Relaxed structures from a DFT study of an adlayer of CHC on Pt(111)

They can include metastable forms and reference structures, such as a clean host or a free molecule. Learned potentials proposed many of the starting structures, and made any amorphous part.

A slab (C2HPt76), relaxed in rev-vdW-DF2 with the first 38 atoms held:
79
Lattice="12.1874 0 0 -6.0937 10.5546 0 0 0 25" pbc="T T F"
Pt 0 0 6
Pt 4.811 0.555 6
Pt 9.622 1.111 6
Pt 2.245 1.667 6
Pt 7.056 2.222 6
Pt -0.321 2.777 6
Pt 4.49 3.333 6
Pt 9.301 3.889 6
Pt 1.924 4.444 6
Pt 6.735 5 6
Pt -0.641 5.555 6
Pt 4.169 6.111 6
Pt -3.207 6.666 6
Pt 1.604 7.222 6
Pt 6.414 7.777 6
Pt -0.962 8.333 6
Pt 3.849 8.888 6
Pt -3.528 9.444 6
Pt 1.283 9.999 6
Pt 3.207 0.37 8.283
Pt 8.018 0.926 8.283
Pt 0.641 1.481 8.283
Pt 5.452 2.037 8.283
Pt 10.263 2.592 8.283
Pt 2.886 3.148 8.283
Pt 7.697 3.703 8.283
Pt 0.321 4.259 8.283
Pt 5.132 4.814 8.283
Pt -2.245 5.37 8.283
Pt 2.566 5.925 8.283
Pt 7.377 6.481 8.283
Pt 0 7.036 8.283
Pt 4.811 7.592 8.283
Pt -2.566 8.147 8.283
Pt 2.245 8.703 8.283
Pt -5.132 9.258 8.283
Pt -0.321 9.814 8.283
Pt 4.49 10.369 8.283
Pt 6.414 0.741 10.535
Pt 3.842 1.851 10.526
Pt 1.271 2.954 10.537
Pt 6.092 3.518 10.528
Pt -1.298 4.056 10.534
Pt 3.517 4.639 10.532
Pt 8.329 5.172 10.536
Pt 0.952 5.734 10.533
Pt 5.762 6.3 10.538
Pt -1.616 6.843 10.532
Pt -4.181 7.962 10.535
Pt 0.639 8.51 10.531
Pt -1.928 9.627 10.53
Pt 1.581 0.18 10.577
Pt 11.212 1.275 10.585
Pt 8.669 2.374 10.592
Pt 3.212 7.433 10.592
Pt 5.438 9.083 10.587
Pt 2.89 10.18 10.563
Pt 4.796 0.571 12.835
Pt 2.303 1.711 12.835
Pt 6.967 2.268 12.842
Pt -0.329 2.81 12.814
Pt 4.473 3.357 12.829
Pt 9.26 3.924 12.844
Pt 1.907 4.442 12.834
Pt 6.712 5.008 12.842
Pt -0.686 5.542 12.83
Pt 4.144 6.082 12.841
Pt -3.222 6.664 12.835
Pt 1.525 7.166 12.837
Pt 6.42 7.747 12.818
Pt -0.977 8.31 12.826
Pt -3.46 9.414 12.833
Pt 1.184 9.987 12.814
Pt 0.216 0.028 12.92
Pt 9.471 1.196 12.953
Pt 3.724 8.777 12.956
C 4.765 10.403 13.997
C 3.532 10.265 14.494
H 3.003 10.202 15.44

A slab (C2HPt76), relaxed in rev-vdW-DF2 with the first 38 atoms held:
79
Lattice="12.1874 0 0 -6.0937 10.5546 0 0 0 25" pbc="T T F"
Pt 0 0 6
Pt 4.811 0.555 6
Pt 9.622 1.111 6
Pt 2.245 1.667 6
Pt 7.056 2.222 6
Pt -0.321 2.777 6
Pt 4.49 3.333 6
Pt 9.301 3.889 6
Pt 1.924 4.444 6
Pt 6.735 5 6
Pt -0.641 5.555 6
Pt 4.169 6.111 6
Pt -3.207 6.666 6
Pt 1.604 7.222 6
Pt 6.414 7.777 6
Pt -0.962 8.333 6
Pt 3.849 8.888 6
Pt -3.528 9.444 6
Pt 1.283 9.999 6
Pt 3.207 0.37 8.283
Pt 8.018 0.926 8.283
Pt 0.641 1.481 8.283
Pt 5.452 2.037 8.283
Pt 10.263 2.592 8.283
Pt 2.886 3.148 8.283
Pt 7.697 3.703 8.283
Pt 0.321 4.259 8.283
Pt 5.132 4.814 8.283
Pt -2.245 5.37 8.283
Pt 2.566 5.925 8.283
Pt 7.377 6.481 8.283
Pt 0 7.036 8.283
Pt 4.811 7.592 8.283
Pt -2.566 8.147 8.283
Pt 2.245 8.703 8.283
Pt -5.132 9.258 8.283
Pt -0.321 9.814 8.283
Pt 4.49 10.369 8.283
Pt 1.617 0.187 10.535
Pt 11.229 1.296 10.533
Pt 1.293 2.962 10.539
Pt -1.288 4.065 10.53
Pt 8.335 5.176 10.535
Pt 0.964 5.739 10.527
Pt 5.77 6.288 10.537
Pt -1.606 6.852 10.53
Pt 3.205 7.406 10.531
Pt -4.164 7.963 10.535
Pt 0.639 8.519 10.537
Pt 5.456 9.073 10.533
Pt 2.888 10.189 10.534
Pt 6.412 0.747 10.57
Pt 3.869 1.859 10.593
Pt 8.637 2.402 10.569
Pt 6.085 3.504 10.592
Pt 3.544 4.609 10.597
Pt -1.912 9.649 10.566
Pt 0.017 0.003 12.831
Pt 9.686 1.101 12.84
Pt 2.217 1.662 12.818
Pt -0.321 2.79 12.837
Pt 9.331 3.903 12.837
Pt 1.843 4.496 12.839
Pt 6.758 5.04 12.815
Pt -0.656 5.555 12.832
Pt 4.156 6.213 12.838
Pt -3.204 6.665 12.831
Pt 1.598 7.228 12.839
Pt 6.419 7.798 12.831
Pt -0.958 8.277 12.838
Pt 3.871 8.915 12.835
Pt -3.541 9.423 12.835
Pt 1.334 9.948 12.823
Pt 4.804 0.416 12.923
Pt 7.198 2.202 12.929
Pt 4.352 3.533 12.994
C 5.561 1.913 14.012
C 4.827 2.748 14.758
H 4.546 2.949 15.789

A slab (C2HPt76), relaxed in rev-vdW-DF2 with the first 38 atoms held:
79
Lattice="12.1874 0 0 -6.0937 10.5546 0 0 0 25" pbc="T T F"
Pt 0 0 6
Pt 4.811 0.555 6
Pt 9.622 1.111 6
Pt 2.245 1.667 6
Pt 7.056 2.222 6
Pt -0.321 2.777 6
Pt 4.49 3.333 6
Pt 9.301 3.889 6
Pt 1.924 4.444 6
Pt 6.735 5 6
Pt -0.641 5.555 6
Pt 4.169 6.111 6
Pt -3.207 6.666 6
Pt 1.604 7.222 6
Pt 6.414 7.777 6
Pt -0.962 8.333 6
Pt 3.849 8.888 6
Pt -3.528 9.444 6
Pt 1.283 9.999 6
Pt 3.207 0.37 8.283
Pt 8.018 0.926 8.283
Pt 0.641 1.481 8.283
Pt 5.452 2.037 8.283
Pt 10.263 2.592 8.283
Pt 2.886 3.148 8.283
Pt 7.697 3.703 8.283
Pt 0.321 4.259 8.283
Pt 5.132 4.814 8.283
Pt -2.245 5.37 8.283
Pt 2.566 5.925 8.283
Pt 7.377 6.481 8.283
Pt 0 7.036 8.283
Pt 4.811 7.592 8.283
Pt -2.566 8.147 8.283
Pt 2.245 8.703 8.283
Pt -5.132 9.258 8.283
Pt -0.321 9.814 8.283
Pt 4.49 10.369 8.283
Pt 1.618 0.166 10.536
Pt 6.426 0.724 10.532
Pt 3.871 1.831 10.531
Pt 1.316 2.945 10.522
Pt 6.093 3.512 10.539
Pt 3.525 4.634 10.526
Pt 8.318 5.166 10.55
Pt 5.751 6.305 10.525
Pt 3.186 7.432 10.547
Pt -4.168 7.944 10.528
Pt 0.648 8.513 10.541
Pt 5.447 9.074 10.534
Pt -1.908 9.59 10.54
Pt 11.226 1.289 10.559
Pt 8.671 2.393 10.566
Pt -1.279 4.056 10.587
Pt 0.932 5.724 10.581
Pt -1.593 6.793 10.588
Pt 2.91 10.235 10.608
Pt 4.845 0.506 12.828
Pt 2.362 1.595 12.847
Pt 6.977 2.187 12.821
Pt -0.107 2.64 12.803
Pt 4.482 3.325 12.833
Pt 9.054 3.972 12.845
Pt 1.99 4.449 12.823
Pt 6.61 5.062 12.829
Pt 4.123 6.146 12.83
Pt -3.259 6.708 12.839
Pt 1.574 7.205 12.842
Pt 6.384 7.787 12.836
Pt -0.954 8.265 12.839
Pt 3.853 8.929 12.846
Pt -3.493 9.412 12.834
Pt 1.297 9.985 12.841
Pt -6.034 10.488 12.837
Pt 9.659 1.178 13.091
Pt -0.673 5.464 13.117
C -1.304 3.733 13.909
C 9.914 2.823 14.378
H 9.528 2.708 15.396

A slab (C2HPt76), relaxed in rev-vdW-DF2 with the first 38 atoms held:
79
Lattice="12.1874 0 0 -6.0937 10.5546 0 0 0 25" pbc="T T F"
Pt 0 0 6
Pt 4.811 0.555 6
Pt 9.622 1.111 6
Pt 2.245 1.667 6
Pt 7.056 2.222 6
Pt -0.321 2.777 6
Pt 4.49 3.333 6
Pt 9.301 3.889 6
Pt 1.924 4.444 6
Pt 6.735 5 6
Pt -0.641 5.555 6
Pt 4.169 6.111 6
Pt -3.207 6.666 6
Pt 1.604 7.222 6
Pt 6.414 7.777 6
Pt -0.962 8.333 6
Pt 3.849 8.888 6
Pt -3.528 9.444 6
Pt 1.283 9.999 6
Pt 3.207 0.37 8.283
Pt 8.018 0.926 8.283
Pt 0.641 1.481 8.283
Pt 5.452 2.037 8.283
Pt 10.263 2.592 8.283
Pt 2.886 3.148 8.283
Pt 7.697 3.703 8.283
Pt 0.321 4.259 8.283
Pt 5.132 4.814 8.283
Pt -2.245 5.37 8.283
Pt 2.566 5.925 8.283
Pt 7.377 6.481 8.283
Pt 0 7.036 8.283
Pt 4.811 7.592 8.283
Pt -2.566 8.147 8.283
Pt 2.245 8.703 8.283
Pt -5.132 9.258 8.283
Pt -0.321 9.814 8.283
Pt 4.49 10.369 8.283
Pt 1.602 0.178 10.531
Pt 11.222 1.295 10.53
Pt 1.283 2.963 10.535
Pt -1.289 4.073 10.526
Pt 8.327 5.176 10.537
Pt 0.96 5.74 10.529
Pt 5.758 6.278 10.534
Pt -1.615 6.861 10.532
Pt 3.197 7.394 10.536
Pt -4.179 7.957 10.533
Pt 0.631 8.521 10.538
Pt 5.44 9.064 10.532
Pt 2.875 10.184 10.535
Pt 6.401 0.75 10.587
Pt 3.853 1.847 10.563
Pt 8.637 2.402 10.577
Pt 6.081 3.497 10.585
Pt 3.537 4.596 10.592
Pt -1.919 9.655 10.592
Pt 9.69 1.082 12.833
Pt 2.147 1.654 12.813
Pt -0.335 2.793 12.835
Pt 9.36 3.933 12.836
Pt 1.836 4.49 12.843
Pt 6.727 5.032 12.814
Pt -0.658 5.579 12.829
Pt 4.13 6.146 12.845
Pt -3.224 6.664 12.835
Pt 1.581 7.23 12.842
Pt 6.371 7.764 12.83
Pt -0.986 8.304 12.841
Pt 3.835 8.885 12.835
Pt -3.605 9.389 12.837
Pt 1.29 9.967 12.818
Pt 6.079 10.531 12.826
Pt 7.273 2.248 12.921
Pt 4.689 0.445 12.955
Pt 4.34 3.418 12.952
C 5.728 2.075 13.998
C 4.495 1.931 14.495
H 3.968 1.866 15.442

A slab (C2HPt76), relaxed in rev-vdW-DF2 with the first 38 atoms held:
79
Lattice="12.1874 0 0 -6.0937 10.5546 0 0 0 25" pbc="T T F"
Pt 0 0 6
Pt 4.811 0.555 6
Pt 9.622 1.111 6
Pt 2.245 1.667 6
Pt 7.056 2.222 6
Pt -0.321 2.777 6
Pt 4.49 3.333 6
Pt 9.301 3.889 6
Pt 1.924 4.444 6
Pt 6.735 5 6
Pt -0.641 5.555 6
Pt 4.169 6.111 6
Pt -3.207 6.666 6
Pt 1.604 7.222 6
Pt 6.414 7.777 6
Pt -0.962 8.333 6
Pt 3.849 8.888 6
Pt -3.528 9.444 6
Pt 1.283 9.999 6
Pt 3.207 0.37 8.283
Pt 8.018 0.926 8.283
Pt 0.641 1.481 8.283
Pt 5.452 2.037 8.283
Pt 10.263 2.592 8.283
Pt 2.886 3.148 8.283
Pt 7.697 3.703 8.283
Pt 0.321 4.259 8.283
Pt 5.132 4.814 8.283
Pt -2.245 5.37 8.283
Pt 2.566 5.925 8.283
Pt 7.377 6.481 8.283
Pt 0 7.036 8.283
Pt 4.811 7.592 8.283
Pt -2.566 8.147 8.283
Pt 2.245 8.703 8.283
Pt -5.132 9.258 8.283
Pt -0.321 9.814 8.283
Pt 4.49 10.369 8.283
Pt 1.612 0.168 10.534
Pt 6.425 0.731 10.534
Pt 3.866 1.838 10.527
Pt 6.089 3.517 10.541
Pt 3.509 4.629 10.526
Pt 8.309 5.192 10.519
Pt 5.741 6.302 10.529
Pt 3.178 7.423 10.542
Pt -4.177 7.957 10.53
Pt 0.648 8.521 10.547
Pt 5.441 9.074 10.533
Pt -1.91 9.6 10.54
Pt 11.219 1.292 10.571
Pt 8.666 2.398 10.555
Pt 1.29 2.935 10.554
Pt -1.287 4.061 10.589
Pt 0.918 5.722 10.589
Pt -1.598 6.809 10.582
Pt 2.909 10.234 10.605
Pt 4.853 0.521 12.83
Pt 2.365 1.594 12.834
Pt 6.985 2.204 12.833
Pt 4.482 3.332 12.834
Pt 9.053 3.952 12.804
Pt 1.979 4.449 12.835
Pt 6.614 5.059 12.844
Pt 4.114 6.138 12.831
Pt -3.263 6.718 12.829
Pt 1.561 7.206 12.842
Pt 6.38 7.776 12.837
Pt -0.958 8.286 12.838
Pt 3.848 8.911 12.838
Pt -3.489 9.421 12.839
Pt 1.308 10.002 12.846
Pt -6.035 10.472 12.828
Pt -0.089 2.652 12.851
Pt 9.643 1.186 13.085
Pt -0.684 5.474 13.117
C -1.514 3.832 13.908
C 10.662 2.501 14.375
H 10.824 2.139 15.394

A slab (C8H4Pt76), relaxed in rev-vdW-DF2 with the first 38 atoms held:
88
Lattice="12.1874 0 0 -6.0937 10.5546 0 0 0 25" pbc="T T F"
Pt 0 0 6
Pt 4.811 0.555 6
Pt 9.622 1.111 6
Pt 2.245 1.667 6
Pt 7.056 2.222 6
Pt -0.321 2.777 6
Pt 4.49 3.333 6
Pt 9.301 3.889 6
Pt 1.924 4.444 6
Pt 6.735 5 6
Pt -0.641 5.555 6
Pt 4.169 6.111 6
Pt -3.207 6.666 6
Pt 1.604 7.222 6
Pt 6.414 7.777 6
Pt -0.962 8.333 6
Pt 3.849 8.888 6
Pt -3.528 9.444 6
Pt 1.283 9.999 6
Pt 3.207 0.37 8.283
Pt 8.018 0.926 8.283
Pt 0.641 1.481 8.283
Pt 5.452 2.037 8.283
Pt 10.263 2.592 8.283
Pt 2.886 3.148 8.283
Pt 7.697 3.703 8.283
Pt 0.321 4.259 8.283
Pt 5.132 4.814 8.283
Pt -2.245 5.37 8.283
Pt 2.566 5.925 8.283
Pt 7.377 6.481 8.283
Pt 0 7.036 8.283
Pt 4.811 7.592 8.283
Pt -2.566 8.147 8.283
Pt 2.245 8.703 8.283
Pt -5.132 9.258 8.283
Pt -0.321 9.814 8.283
Pt 4.49 10.369 8.283
Pt 1.592 0.167 10.538
Pt 3.834 1.856 10.514
Pt 1.253 2.961 10.527
Pt 6.1 3.51 10.526
Pt 3.486 4.634 10.513
Pt 5.744 6.301 10.537
Pt 5.48 9.047 10.537
Pt 6.431 0.795 10.572
Pt 8.685 2.356 10.585
Pt -1.293 4.039 10.56
Pt 8.354 5.19 10.598
Pt 0.925 5.787 10.606
Pt -1.627 6.841 10.606
Pt 3.132 7.406 10.575
Pt -4.114 7.934 10.581
Pt 0.647 8.535 10.59
Pt -1.885 9.628 10.564
Pt 2.895 10.169 10.577
Pt 11.221 1.217 10.652
Pt 4.81 0.734 12.836
Pt 2.261 1.737 12.828
Pt 4.396 3.383 12.825
Pt 9.43 3.715 12.83
Pt 1.865 4.438 12.842
Pt 6.596 4.997 12.783
Pt 4.015 6.058 12.807
Pt 6.446 7.606 12.786
Pt 4.004 8.75 12.797
Pt -3.382 9.565 12.829
Pt 1.187 10.26 12.838
Pt -0.269 2.68 12.862
Pt -0.69 5.459 12.86
Pt -0.968 8.478 12.863
Pt 9.745 0.873 13.138
Pt 7.023 2.384 13.121
Pt -5.978 10.529 13.112
Pt 1.525 7.205 13.512
Pt -3.238 6.708 13.917
C 2.446 8.941 13.99
C -4.878 9.122 14.021
C 8.094 4.873 14.084
C -1.246 6.806 14.206
C 8.121 3.523 14.471
C 2.493 10.262 14.462
C -0.167 7.579 14.644
C 7.398 7.888 14.679
H 8.387 3.088 15.439
H 8.374 0.098 15.462
H 6.905 7.588 15.607
H -0.092 8.14 15.579

A slab (C8H4Pt76), relaxed in rev-vdW-DF2 with the first 38 atoms held:
88
Lattice="12.1874 0 0 -6.0937 10.5546 0 0 0 25" pbc="T T F"
Pt 0 0 6
Pt 4.811 0.555 6
Pt 9.622 1.111 6
Pt 2.245 1.667 6
Pt 7.056 2.222 6
Pt -0.321 2.777 6
Pt 4.49 3.333 6
Pt 9.301 3.889 6
Pt 1.924 4.444 6
Pt 6.735 5 6
Pt -0.641 5.555 6
Pt 4.169 6.111 6
Pt -3.207 6.666 6
Pt 1.604 7.222 6
Pt 6.414 7.777 6
Pt -0.962 8.333 6
Pt 3.849 8.888 6
Pt -3.528 9.444 6
Pt 1.283 9.999 6
Pt 3.207 0.37 8.283
Pt 8.018 0.926 8.283
Pt 0.641 1.481 8.283
Pt 5.452 2.037 8.283
Pt 10.263 2.592 8.283
Pt 2.886 3.148 8.283
Pt 7.697 3.703 8.283
Pt 0.321 4.259 8.283
Pt 5.132 4.814 8.283
Pt -2.245 5.37 8.283
Pt 2.566 5.925 8.283
Pt 7.377 6.481 8.283
Pt 0 7.036 8.283
Pt 4.811 7.592 8.283
Pt -2.566 8.147 8.283
Pt 2.245 8.703 8.283
Pt -5.132 9.258 8.283
Pt -0.321 9.814 8.283
Pt 4.49 10.369 8.283
Pt 8.67 2.405 10.549
Pt -1.284 4.042 10.546
Pt 5.729 6.316 10.547
Pt 2.904 10.177 10.517
Pt 1.638 0.194 10.575
Pt 6.467 0.813 10.566
Pt 11.282 1.231 10.561
Pt 3.863 1.869 10.552
Pt 1.308 2.971 10.561
Pt 6.079 3.533 10.567
Pt 3.497 4.626 10.576
Pt 8.337 5.215 10.576
Pt 0.93 5.73 10.617
Pt -1.651 6.865 10.556
Pt 3.119 7.401 10.578
Pt -4.144 7.955 10.605
Pt 0.64 8.523 10.553
Pt 5.474 9.059 10.561
Pt -1.88 9.652 10.56
Pt 4.966 0.666 12.828
Pt 9.72 1.029 12.822
Pt -0.273 2.688 12.791
Pt 9.436 3.795 12.816
Pt 6.674 5.03 12.795
Pt -0.833 5.574 12.797
Pt 4.024 6.155 12.811
Pt 6.328 7.637 12.845
Pt -0.934 8.532 12.841
Pt 3.809 8.887 12.827
Pt -3.379 9.497 12.841
Pt 1.374 10.117 12.824
Pt 2.289 1.62 12.894
Pt 4.58 3.355 12.914
Pt 1.724 4.636 12.979
Pt -6.063 10.516 13.09
Pt 7.168 2.298 13.166
Pt 1.504 7.333 13.171
C 2.963 3.114 14.048
Pt -3.252 6.764 13.989
C -4.93 9.137 14
C 8.122 4.886 14.142
C -1.23 6.902 14.205
C 8.195 3.527 14.498
C -0.054 7.61 14.527
C 7.353 7.93 14.709
C 2.236 3.938 14.798
H 8.512 3.086 15.448
H 0.177 8.129 15.463
H 6.866 7.665 15.651
H 1.986 4.187 15.824

A slab (C8H4Pt76), relaxed in rev-vdW-DF2 with the first 38 atoms held:
88
Lattice="12.1874 0 0 -6.0937 10.5546 0 0 0 25" pbc="T T F"
Pt 0 0 6
Pt 4.811 0.555 6
Pt 9.622 1.111 6
Pt 2.245 1.667 6
Pt 7.056 2.222 6
Pt -0.321 2.777 6
Pt 4.49 3.333 6
Pt 9.301 3.889 6
Pt 1.924 4.444 6
Pt 6.735 5 6
Pt -0.641 5.555 6
Pt 4.169 6.111 6
Pt -3.207 6.666 6
Pt 1.604 7.222 6
Pt 6.414 7.777 6
Pt -0.962 8.333 6
Pt 3.849 8.888 6
Pt -3.528 9.444 6
Pt 1.283 9.999 6
Pt 3.207 0.37 8.283
Pt 8.018 0.926 8.283
Pt 0.641 1.481 8.283
Pt 5.452 2.037 8.283
Pt 10.263 2.592 8.283
Pt 2.886 3.148 8.283
Pt 7.697 3.703 8.283
Pt 0.321 4.259 8.283
Pt 5.132 4.814 8.283
Pt -2.245 5.37 8.283
Pt 2.566 5.925 8.283
Pt 7.377 6.481 8.283
Pt 0 7.036 8.283
Pt 4.811 7.592 8.283
Pt -2.566 8.147 8.283
Pt 2.245 8.703 8.283
Pt -5.132 9.258 8.283
Pt -0.321 9.814 8.283
Pt 4.49 10.369 8.283
Pt 1.616 0.194 10.526
Pt 6.419 0.75 10.534
Pt 8.362 5.198 10.542
Pt 5.757 6.32 10.535
Pt 11.203 1.273 10.599
Pt 3.804 1.913 10.614
Pt 8.665 2.373 10.57
Pt 1.254 2.956 10.566
Pt 6.048 3.539 10.554
Pt -1.276 4.037 10.565
Pt 3.498 4.639 10.573
Pt 0.965 5.77 10.57
Pt -1.59 6.856 10.553
Pt 3.18 7.397 10.584
Pt -4.115 7.935 10.55
Pt 0.687 8.501 10.587
Pt 5.499 9.09 10.589
Pt -1.873 9.648 10.56
Pt 2.908 10.16 10.559
Pt 4.815 0.723 12.823
Pt 6.981 2.36 12.828
Pt 9.209 3.865 12.825
Pt 1.792 4.385 12.815
Pt 6.829 5.031 12.818
Pt -0.644 5.504 12.801
Pt 4.35 6.146 12.835
Pt 6.602 7.703 12.84
Pt -0.903 8.523 12.843
Pt 3.973 8.768 12.823
Pt -3.459 9.423 12.786
Pt 1.181 10.186 12.835
Pt 2.319 1.627 12.939
Pt -0.541 2.82 12.909
Pt 6.153 10.388 12.935
Pt 9.58 0.965 13.051
Pt 4.41 3.434 13.177
Pt -3.13 6.666 13.199
Pt 1.538 7.201 13.886
C 0.392 1.649 14.069
C 2.712 5.568 14.114
C -1.329 6.842 14.061
C 2.478 8.987 14.106
C 1.236 0.726 14.536
C 3.912 4.953 14.508
C 2.459 10.345 14.468
C -0.334 7.601 14.701
H 8.307 0.25 15.431
H 1.581 0.286 15.465
H 4.435 5.008 15.468
H -0.413 8.141 15.649

A slab (C8H4Pt76), relaxed in rev-vdW-DF2 with the first 38 atoms held:
88
Lattice="12.1874 0 0 -6.0937 10.5546 0 0 0 25" pbc="T T F"
Pt 0 0 6
Pt 4.811 0.555 6
Pt 9.622 1.111 6
Pt 2.245 1.667 6
Pt 7.056 2.222 6
Pt -0.321 2.777 6
Pt 4.49 3.333 6
Pt 9.301 3.889 6
Pt 1.924 4.444 6
Pt 6.735 5 6
Pt -0.641 5.555 6
Pt 4.169 6.111 6
Pt -3.207 6.666 6
Pt 1.604 7.222 6
Pt 6.414 7.777 6
Pt -0.962 8.333 6
Pt 3.849 8.888 6
Pt -3.528 9.444 6
Pt 1.283 9.999 6
Pt 3.207 0.37 8.283
Pt 8.018 0.926 8.283
Pt 0.641 1.481 8.283
Pt 5.452 2.037 8.283
Pt 10.263 2.592 8.283
Pt 2.886 3.148 8.283
Pt 7.697 3.703 8.283
Pt 0.321 4.259 8.283
Pt 5.132 4.814 8.283
Pt -2.245 5.37 8.283
Pt 2.566 5.925 8.283
Pt 7.377 6.481 8.283
Pt 0 7.036 8.283
Pt 4.811 7.592 8.283
Pt -2.566 8.147 8.283
Pt 2.245 8.703 8.283
Pt -5.132 9.258 8.283
Pt -0.321 9.814 8.283
Pt 4.49 10.369 8.283
Pt 1.611 0.209 10.499
Pt 6.41 0.733 10.532
Pt 8.648 2.361 10.544
Pt 1.246 2.995 10.546
Pt -1.302 4.071 10.513
Pt 11.184 1.266 10.559
Pt 3.845 1.936 10.553
Pt 6.064 3.572 10.588
Pt 3.489 4.659 10.575
Pt 8.346 5.207 10.588
Pt 0.938 5.798 10.605
Pt 5.774 6.316 10.563
Pt -1.609 6.867 10.616
Pt 3.178 7.401 10.591
Pt -4.114 7.947 10.579
Pt 0.678 8.499 10.596
Pt 5.505 9.032 10.57
Pt -1.89 9.655 10.561
Pt 2.909 10.152 10.558
Pt 0.053 0.022 12.837
Pt 4.729 0.765 12.816
Pt 2.163 1.709 12.835
Pt 6.972 2.263 12.803
Pt -0.429 2.664 12.832
Pt 9.258 3.744 12.788
Pt -0.759 5.348 12.845
Pt 4.302 6.166 12.821
Pt 4.02 8.839 12.832
Pt -3.503 9.614 12.816
Pt 1.19 10.173 12.837
Pt 1.714 4.413 12.859
Pt 6.749 4.878 12.881
Pt 6.558 7.881 12.926
Pt -0.922 8.598 12.86
Pt 9.629 0.998 13.109
Pt 4.309 3.416 13.143
Pt -2.98 6.854 13.237
Pt 1.705 7.269 13.875
C -1.098 6.834 14.032
C 2.704 5.554 14.128
C 2.538 9.074 14.113
C 7.421 6.631 14.186
C 3.899 4.92 14.494
C 2.474 10.428 14.486
C -0.16 7.65 14.667
C 7.216 5.46 14.773
H 8.281 0.315 15.444
H 4.44 4.979 15.443
H -0.29 8.2 15.603
H 7.336 4.942 15.72

A slab (C12H6Pt76), relaxed in rev-vdW-DF2 with the first 38 atoms held:
94
Lattice="12.1874 0 0 -6.0937 10.5546 0 0 0 25" pbc="T T F"
Pt 0 0 6
Pt 4.811 0.555 6
Pt 9.622 1.111 6
Pt 2.245 1.667 6
Pt 7.056 2.222 6
Pt -0.321 2.777 6
Pt 4.49 3.333 6
Pt 9.301 3.889 6
Pt 1.924 4.444 6
Pt 6.735 5 6
Pt -0.641 5.555 6
Pt 4.169 6.111 6
Pt -3.207 6.666 6
Pt 1.604 7.222 6
Pt 6.414 7.777 6
Pt -0.962 8.333 6
Pt 3.849 8.888 6
Pt -3.528 9.444 6
Pt 1.283 9.999 6
Pt 3.207 0.37 8.283
Pt 8.018 0.926 8.283
Pt 0.641 1.481 8.283
Pt 5.452 2.037 8.283
Pt 10.263 2.592 8.283
Pt 2.886 3.148 8.283
Pt 7.697 3.703 8.283
Pt 0.321 4.259 8.283
Pt 5.132 4.814 8.283
Pt -2.245 5.37 8.283
Pt 2.566 5.925 8.283
Pt 7.377 6.481 8.283
Pt 0 7.036 8.283
Pt 4.811 7.592 8.283
Pt -2.566 8.147 8.283
Pt 2.245 8.703 8.283
Pt -5.132 9.258 8.283
Pt -0.321 9.814 8.283
Pt 4.49 10.369 8.283
Pt 1.59 0.166 10.509
Pt 1.262 2.991 10.501
Pt -1.298 4.076 10.546
Pt 5.465 9.04 10.534
Pt 6.411 0.805 10.59
Pt 11.2 1.228 10.631
Pt 3.862 1.9 10.557
Pt 8.641 2.382 10.63
Pt 6.076 3.498 10.601
Pt 3.524 4.603 10.579
Pt 8.323 5.195 10.567
Pt 0.933 5.779 10.594
Pt 5.715 6.271 10.596
Pt -1.633 6.877 10.57
Pt 3.148 7.385 10.578
Pt -4.137 7.933 10.557
Pt 0.67 8.531 10.59
Pt -1.866 9.664 10.599
Pt 2.879 10.182 10.556
Pt 2.148 1.648 12.695
Pt -0.304 2.721 12.808
Pt 9.48 3.855 12.782
Pt 1.768 4.483 12.83
Pt 6.676 4.949 12.82
Pt 6.448 7.602 12.798
Pt -0.851 8.472 12.845
Pt 3.964 8.813 12.771
Pt -3.417 9.447 12.802
Pt 1.2 10.301 12.831
Pt 4.701 0.677 12.902
Pt -0.71 5.62 12.853
Pt 4.14 6.091 12.881
Pt 9.744 0.942 13.116
Pt -6.038 10.533 13.069
Pt 7.319 2.441 13.472
Pt 3.926 3.216 13.944
Pt 1.564 7.288 13.91
Pt -3.253 6.864 13.964
C -4.95 9.177 14.024
C 8.17 5.012 14.148
C 2.475 9.076 14.053
C 5.646 2.042 14.313
C 3.022 4.911 14.309
C -1.272 6.906 14.262
C 2.518 10.401 14.492
C 8.437 3.723 14.608
C 7.331 7.964 14.713
C 3.071 6.219 14.775
C -0.243 7.711 14.771
C 4.585 1.474 14.893
H 8.36 0.253 15.476
H 8.898 3.395 15.544
H 3.619 6.591 15.643
H 6.843 7.662 15.643
H -0.302 8.354 15.654
H 4.214 0.98 15.785
